Crystal record: AuCuGaAl (Cmme)

This crystal was built from IrCuGaAl (Cmme; itself a constructed crystal) by replacing Ir by Au.

How was it computed?
r2SCAN: meta-GGA DFT (our DFT code), gave the structure
PBEsol: plane-wave DFT (our DFT code), relaxed for itself
PET-OMat-S: machine-learned potential, relaxed for itself
optB88-vdW: plane-wave DFT (VASP), relaxed for itself

Computing times, on virtual CPUs of a shared AMD EPYC server
Method | k-points | One run
r2SCAN (our DFT code) | 9×9×7 | 97 s on 1 CPU
PBEsol (our DFT code) | 9×9×7 | 59 s on 1 CPU
optB88-vdW (VASP) | 9×9×7 | not given
r2SCAN+SOC (our DFT code) | 9×9×7 | 1.9 min on 2 CPUs
HSE06 (our DFT code) | 7×7×6 | 52 s on 6 CPUs
HSE12s+SOC (our DFT code) | 7×7×6 | 2.8 min on 16 CPUs
PET-OMat-S | n/a | under 1 s on 1 CPU
One run is the wall time to compute the 8-atom cell from scratch, at fixed geometry with those k-points, plus any analysis of its bands, orbitals and charges, which differs between methods.

The cell's proportions changed by 45% as it relaxed. The density of states is a broadened average over interpolated bands, and can be 20% or more from the value at the Fermi level itself.

Where are the atoms?
data_AuCuGaAl
_symmetry_space_group_name_H-M 'Cmme'
_symmetry_Int_Tables_number 67
_cell_length_a 5.066
_cell_length_b 7.395
_cell_length_c 6.756
_cell_angle_alpha 90
_cell_angle_beta 90
_cell_angle_gamma 90
loop_
_atom_site_label
_atom_site_fract_x
_atom_site_fract_y
_atom_site_fract_z
Al1 0 0.25 0.1612
Cu1 0.25 0 0
Ga1 0.25 0 0.5
Au1 0 0.25 0.7467

What is known of its stability?
At 0 K, PBEsol finds an imaginary vibration in a supercell of 144 atoms, which may only come from too few k-points.

What does the calculation predict?
Property | Method and value
Formation energy (eV/atom) | r2SCAN gives −0.110, PBEsol gives −0.156, PET-OMat-S gives −0.154, optB88-vdW gives −0.143
Volume per atom (Å³) | r2SCAN gives 15.82, PBEsol gives 15.47, PET-OMat-S gives 16.21, optB88-vdW gives 16.48
Bulk modulus (GPa) | PBEsol gives 103, PET-OMat-S gives 85
Density of states at E_F (states/eV per atom) | r2SCAN gives 0.26, PBEsol gives 0.26, optB88-vdW gives 0.27
Highest phonon at Γ (cm⁻¹) | PBEsol gives 326, PET-OMat-S gives 305

It has no band gap in r2SCAN. It has none in HSE06 or HSE12s+SOC either.